Relaxed point defects in MoZnN2 (R3m)

Each is one defect in a periodic cell, named by the atoms that it adds and removes. Nearby atoms may have rearranged, and its site needn't be the most stable one. Unless it was free, the lattice is the bulk crystal's, which may come from another functional.

Mo in place of one N atom (Mo21N39Zn20, charge -2, atomic moments summing to 0.9 μB), loosely relaxed in r2SCAN:
80
Lattice="7.2644 4.1941 -5.3701 -7.2644 4.1941 -5.3701 0 10.0659 0" pbc="T T T"
Mo 0.001 8.38 -10.72
N -1.52 9.297 -9.511
N 1.499 9.271 -9.497
N -0.002 11.701 -9.499
N 1.493 14.144 -9.536
N -1.476 14.165 -9.498
Mo 0.04 6.695 -8.366
Zn -0.038 9.069 -8.173
Zn 2.051 15.583 -8.202
Zn -2.055 15.659 -8.186
Zn -1.541 11.102 -8.076
Zn 1.521 11.09 -8.083
Zn -3.04 13.314 -8.087
Zn 3.053 13.288 -8.093
Zn 0.003 13.625 -8.056
Zn -2.769 8.325 -8.035
Zn 2.783 8.322 -8.043
N -4.32 7.517 -6.72
N 4.317 7.536 -6.716
N 1.432 7.559 -6.651
N -2.857 10.06 -6.714
N 2.868 10.073 -6.713
N -4.335 12.59 -6.707
N -1.425 12.615 -6.689
N 1.423 12.617 -6.704
N 4.35 12.597 -6.696
N -0.009 15.133 -6.651
N -1.44 7.562 -6.631
N 0 10.099 -6.582
N -2.906 15.085 -6.593
N 2.922 15.086 -6.601
Mo -4.339 9.204 -5.452
Mo -1.439 4.212 -5.367
Mo 1.446 4.213 -5.374
Mo 4.34 4.198 -5.373
Mo -5.796 6.698 -5.435
Mo -2.881 6.708 -5.364
Mo 0.004 6.723 -5.391
Mo 2.889 6.712 -5.37
Mo 5.796 6.709 -5.435
Mo 1.449 9.236 -5.355
Mo 4.343 9.217 -5.438
Mo -5.791 11.715 -5.368
Mo -2.876 11.745 -5.426
Mo 0.004 11.767 -5.378
Mo 2.876 11.75 -5.434
Mo -4.335 14.251 -5.378
Mo -1.445 9.226 -5.348
Mo 5.807 11.726 -5.344
N -4.266 12.576 -4.154
N -2.905 5.029 -4.07
N 2.89 5.041 -4.079
N -0.006 5.052 -4.088
N -4.353 7.546 -4.14
N -1.447 7.551 -4.063
N 1.441 7.559 -4.071
N 4.347 7.561 -4.133
N -2.929 10.074 -4.114
N 0.002 10.085 -4.052
N 2.924 10.087 -4.118
N -1.438 12.585 -4.107
N 1.433 12.593 -4.12
N 4.245 12.591 -4.143
Zn -1.462 4.199 -2.675
Zn 1.457 4.201 -2.685
Zn 2.879 6.623 -2.655
Zn -2.723 11.771 -2.705
Zn 2.702 11.78 -2.708
Zn -2.874 6.619 -2.647
Zn -0.002 6.691 -2.649
Zn -1.413 9.171 -2.628
Zn 1.41 9.171 -2.632
Zn -0.011 11.696 -2.65
N 0.003 3.327 -1.358
N -1.433 5.845 -1.326
N 1.442 5.833 -1.343
N -1.491 10.876 -1.324
N 1.489 10.868 -1.327
N 0.001 8.371 -1.222
Mo 0.007 4.984 -0.039

Mo in place of one Zn atom (Mo21N40Zn19, charge +2, atomic moments summing to 1.9 μB), loosely relaxed in r2SCAN:
80
Lattice="7.2644 4.1941 -5.3701 -7.2644 4.1941 -5.3701 0 10.0659 0" pbc="T T T"
N -1.423 9.21 -9.46
N 1.426 9.209 -9.467
N -1.455 14.255 -9.459
N 1.457 14.254 -9.459
N 0 16.813 -9.463
N 0.001 11.736 -9.448
Mo 0.004 8.388 -8.082
Zn -2.992 8.383 -8.027
Zn 2.997 8.383 -8.031
Zn -1.498 10.974 -8.026
Zn 1.495 10.977 -8.03
Zn -2.943 13.418 -8.036
Zn -0.004 13.422 -8.031
Zn 2.936 13.42 -8.038
Zn -1.504 15.868 -8.028
Zn 1.5 15.865 -8.031
N -4.36 7.548 -6.661
N 4.367 7.545 -6.662
N -1.428 7.561 -6.683
N 1.438 7.56 -6.683
N 0.006 10.045 -6.687
N -2.9 10.068 -6.676
N 2.91 10.067 -6.682
N -4.364 12.587 -6.657
N -1.454 12.59 -6.669
N 1.464 12.592 -6.67
N 4.372 12.585 -6.655
N -2.91 15.098 -6.661
N 0.002 15.107 -6.678
N 2.915 15.097 -6.662
Mo -5.805 6.717 -5.369
Mo -2.899 6.712 -5.381
Mo 0.01 6.699 -5.364
Mo 2.913 6.707 -5.378
Mo 5.817 6.714 -5.366
Mo -7.258 9.223 -5.366
Mo -4.349 9.226 -5.375
Mo -1.454 9.232 -5.369
Mo 1.47 9.234 -5.368
Mo 4.367 9.228 -5.376
Mo -5.802 11.74 -5.37
Mo -2.902 11.749 -5.37
Mo 0.007 11.744 -5.384
Mo 2.918 11.744 -5.374
Mo 5.815 11.737 -5.367
Mo -4.347 14.255 -5.37
Mo -1.449 14.26 -5.376
Mo 1.46 14.26 -5.377
Mo 4.359 14.258 -5.369
N -2.901 5.039 -4.096
N -0.001 5.026 -4.088
N 2.9 5.035 -4.093
N -4.349 7.548 -4.096
N -1.454 7.548 -4.092
N 1.454 7.55 -4.092
N 4.349 7.551 -4.093
N -2.905 10.069 -4.091
N 0 10.068 -4.094
N 2.908 10.068 -4.093
N -4.364 12.586 -4.08
N -1.448 12.584 -4.094
N 1.449 12.58 -4.098
N 4.36 12.584 -4.079
Zn -1.431 4.188 -2.666
Zn 1.431 4.192 -2.666
Zn -2.878 6.711 -2.668
Zn -0.002 6.707 -2.663
Zn 2.874 6.712 -2.666
Zn -1.448 9.221 -2.671
Zn 1.441 9.222 -2.674
Zn -2.88 11.736 -2.667
Zn -0.004 11.743 -2.678
Zn 2.873 11.737 -2.668
N 0.004 3.345 -1.283
N -1.444 5.866 -1.289
N 1.456 5.866 -1.289
N 0.003 8.379 -1.297
N -1.458 10.909 -1.296
N 1.464 10.908 -1.297
Mo 0.007 10.068 -0.034

Mo in place of one Zn atom (Mo21N40Zn19, charge +1, atomic moments summing to 2.8 μB), loosely relaxed in r2SCAN:
80
Lattice="7.2644 4.1941 -5.3701 -7.2644 4.1941 -5.3701 0 10.0659 0" pbc="T T T"
N -1.436 9.217 -9.471
N 1.441 9.22 -9.469
N 0 11.739 -9.453
N -1.454 14.26 -9.459
N 1.454 14.259 -9.46
N -0.001 16.794 -9.473
Mo -0.002 8.385 -8.059
Zn -2.967 8.383 -8.035
Zn 2.967 8.385 -8.036
Zn -1.486 10.956 -8.033
Zn 1.483 10.956 -8.034
Zn -2.93 13.419 -8.039
Zn -0.005 13.428 -8.033
Zn 2.923 13.415 -8.039
Zn -1.491 15.889 -8.036
Zn 1.488 15.886 -8.037
N -4.353 7.548 -6.667
N 4.362 7.546 -6.668
N -2.895 10.063 -6.673
N 0.007 10.059 -6.654
N 2.905 10.063 -6.674
N -4.35 12.582 -6.668
N -1.449 12.587 -6.67
N 1.46 12.588 -6.668
N 4.362 12.579 -6.669
N -2.904 15.102 -6.667
N 0.005 15.111 -6.675
N 2.912 15.1 -6.668
N -1.443 7.555 -6.648
N 1.449 7.554 -6.649
Mo -5.81 6.717 -5.379
Mo -2.904 6.707 -5.373
Mo 0.009 6.704 -5.355
Mo 2.916 6.707 -5.372
Mo 5.824 6.715 -5.378
Mo -7.259 9.227 -5.37
Mo -4.352 9.228 -5.375
Mo -1.452 9.233 -5.357
Mo 1.466 9.231 -5.358
Mo 4.369 9.227 -5.376
Mo -5.797 11.744 -5.38
Mo -2.899 11.744 -5.372
Mo 0.006 11.748 -5.374
Mo 2.915 11.743 -5.374
Mo 5.811 11.744 -5.38
Mo -4.351 14.253 -5.38
Mo -1.446 14.262 -5.376
Mo 1.46 14.26 -5.378
Mo 4.365 14.252 -5.381
N -2.907 5.031 -4.093
N 0 5.026 -4.087
N 2.906 5.032 -4.092
N -4.358 7.548 -4.094
N -1.457 7.547 -4.079
N 1.458 7.547 -4.076
N 4.357 7.548 -4.092
N -2.91 10.068 -4.087
N 0.001 10.071 -4.083
N 2.912 10.068 -4.088
N -4.365 12.586 -4.086
N -1.453 12.587 -4.091
N 1.452 12.584 -4.093
N 4.363 12.585 -4.085
Zn -1.44 4.191 -2.667
Zn 1.439 4.194 -2.668
Zn -2.893 6.706 -2.668
Zn -0.003 6.707 -2.661
Zn 2.889 6.708 -2.666
Zn -1.45 9.221 -2.665
Zn 1.444 9.221 -2.668
Zn -2.889 11.737 -2.667
Zn -0.003 11.742 -2.675
Zn 2.883 11.738 -2.668
N 0.004 3.354 -1.295
N -1.447 5.866 -1.297
N 1.456 5.866 -1.296
N 0.005 8.381 -1.307
N -1.453 10.907 -1.309
N 1.463 10.907 -1.308
Mo 0.007 10.066 -0.044

One Zn vacancy (Mo38N76Zn37, charge -2), loosely relaxed in r2SCAN:
151
Lattice="-10.1702 -7.5494 0 -11.6231 5.0329 0 -2.9058 -6.7106 -10.7401" pbc="T T T"
Mo -14.531 -1.677 -10.696
N -15.983 -10.908 -9.46
N -13.08 -10.91 -9.46
N -10.177 -10.907 -9.459
N -23.238 -8.379 -9.486
N -20.35 -8.386 -9.459
N -17.438 -8.386 -9.451
N -14.531 -8.386 -9.455
N -11.629 -8.386 -9.452
N -8.721 -8.388 -9.452
N -18.892 -5.869 -9.455
N -15.981 -5.865 -9.459
N -13.08 -5.866 -9.459
N -10.172 -5.869 -9.452
N -7.263 -5.871 -9.459
N -4.374 -5.863 -9.487
N -17.432 -3.351 -9.459
N -14.531 -3.368 -9.487
N -11.632 -3.35 -9.46
N -8.721 -3.355 -9.455
Zn -11.717 -11.901 -8.038
Zn -15.966 -9.257 -8.037
Zn -13.072 -9.264 -8.029
Zn -10.186 -9.256 -8.03
Zn -18.932 -9.223 -8.035
Zn -20.368 -6.724 -8.038
Zn -17.414 -6.674 -8.035
Zn -14.525 -6.681 -8.039
Zn -11.639 -6.678 -8.031
Zn -8.684 -6.708 -8.03
Zn -5.621 -6.707 -8.035
Zn -4.267 -4.353 -8.039
Zn -18.857 -4.17 -8.027
Zn -10.209 -4.173 -8.028
Zn -7.245 -4.207 -8.04
Zn -15.888 -4.029 -8.039
Zn -13.174 -4.03 -8.037
Zn -11.824 -1.674 -8.037
N -14.529 -10.069 -6.665
N -11.627 -10.071 -6.662
N -15.982 -7.552 -6.675
N -13.079 -7.552 -6.67
N -18.888 -7.544 -6.675
N -10.172 -7.548 -6.674
N -7.261 -7.546 -6.662
N -20.338 -5.031 -6.67
N -17.433 -5.026 -6.664
N -14.531 -5.037 -6.668
N -11.629 -5.027 -6.661
N -8.723 -5.027 -6.67
N -5.819 -5.028 -6.669
N -10.178 -2.514 -6.663
N -7.271 -2.514 -6.675
N -11.62 0.003 -6.668
N -16.017 -2.535 -6.612
N -13.046 -2.536 -6.611
N -14.53 0.04 -6.613
Mo -17.437 -8.387 -5.382
Mo -14.532 -8.387 -5.375
Mo -11.625 -8.387 -5.374
Mo -8.718 -8.387 -5.373
Mo -21.796 -5.87 -5.376
Mo -18.887 -5.872 -5.374
Mo -15.986 -5.872 -5.379
Mo -13.076 -5.87 -5.377
Mo -10.172 -5.87 -5.373
Mo -7.266 -5.872 -5.377
Mo -17.443 -3.36 -5.353
Mo -11.616 -3.357 -5.352
Mo -8.719 -3.352 -5.374
Mo -5.812 -3.352 -5.38
Mo -14.532 -3.349 -5.378
Mo -2.91 -3.345 -5.353
Mo -15.978 -0.839 -5.38
Mo -13.083 -0.841 -5.379
Mo -10.17 -0.84 -5.378
N -15.987 -7.55 -4.089
N -13.08 -7.548 -4.086
N -10.173 -7.549 -4.09
N -20.343 -5.034 -4.086
N -17.436 -5.043 -4.077
N -14.532 -5.035 -4.089
N -11.625 -5.043 -4.076
N -8.719 -5.031 -4.086
N -5.816 -5.029 -4.09
N -18.9 -2.509 -4.076
N -15.983 -2.513 -4.074
N -13.08 -2.515 -4.074
N -10.163 -2.508 -4.076
N -7.266 -2.513 -4.089
N -4.373 -2.51 -4.078
N -1.446 -2.51 -4.076
N -14.532 0 -4.075
N -11.624 0.002 -4.088
N -8.719 0 -4.088
Zn -11.621 -8.382 -2.657
Zn -15.979 -5.874 -2.669
Zn -13.079 -5.871 -2.666
Zn -10.171 -5.883 -2.657
Zn -7.267 -5.872 -2.665
Zn -20.351 -3.354 -2.657
Zn -17.438 -3.353 -2.658
Zn -14.534 -3.356 -2.669
Zn -11.622 -3.355 -2.659
Zn -8.72 -3.356 -2.666
Zn -5.818 -3.355 -2.668
Zn -15.986 -0.832 -2.67
Zn -13.076 -0.842 -2.67
Zn -10.172 -0.834 -2.665
Zn -7.27 -0.84 -2.667
Zn -4.36 -0.841 -2.665
Zn -14.529 1.684 -2.66
Zn -11.622 1.679 -2.666
Zn -8.718 1.684 -2.667
N -11.621 -6.714 -1.297
N -8.726 -6.711 -1.297
N -18.884 -4.194 -1.304
N -15.985 -4.193 -1.297
N -13.084 -4.19 -1.305
N -10.173 -4.187 -1.304
N -7.265 -4.188 -1.303
N -17.432 -1.671 -1.304
N -14.532 -1.675 -1.293
N -11.626 -1.676 -1.297
N -8.719 -1.675 -1.295
N -5.817 -1.676 -1.295
N -2.914 -1.679 -1.303
N -15.984 0.843 -1.297
N -13.077 0.835 -1.304
N -10.17 0.836 -1.304
N -7.266 0.838 -1.295
N -4.366 0.841 -1.304
N -11.624 3.364 -1.298
Mo -14.533 -5.031 -0.006
Mo -11.63 -5.031 -0.013
Mo -8.717 -5.032 -0.012
Mo -18.887 -2.51 -0.012
Mo -15.985 -2.513 -0.002
Mo -13.08 -2.519 -0.002
Mo -10.173 -2.516 -0.001
Mo -7.267 -2.514 0
Mo -4.361 -2.513 -0.001
Mo -17.436 0.003 -0.006
Mo -14.528 0.002 -0.002
Mo -11.625 0 -0.006
Mo -8.719 0.002 -0.001
Mo -5.813 0.001 0
Mo -2.91 0.003 -0.011
Mo -13.075 2.514 -0.012
Mo -10.173 2.514 -0.011
Mo -7.268 2.517 -0.002
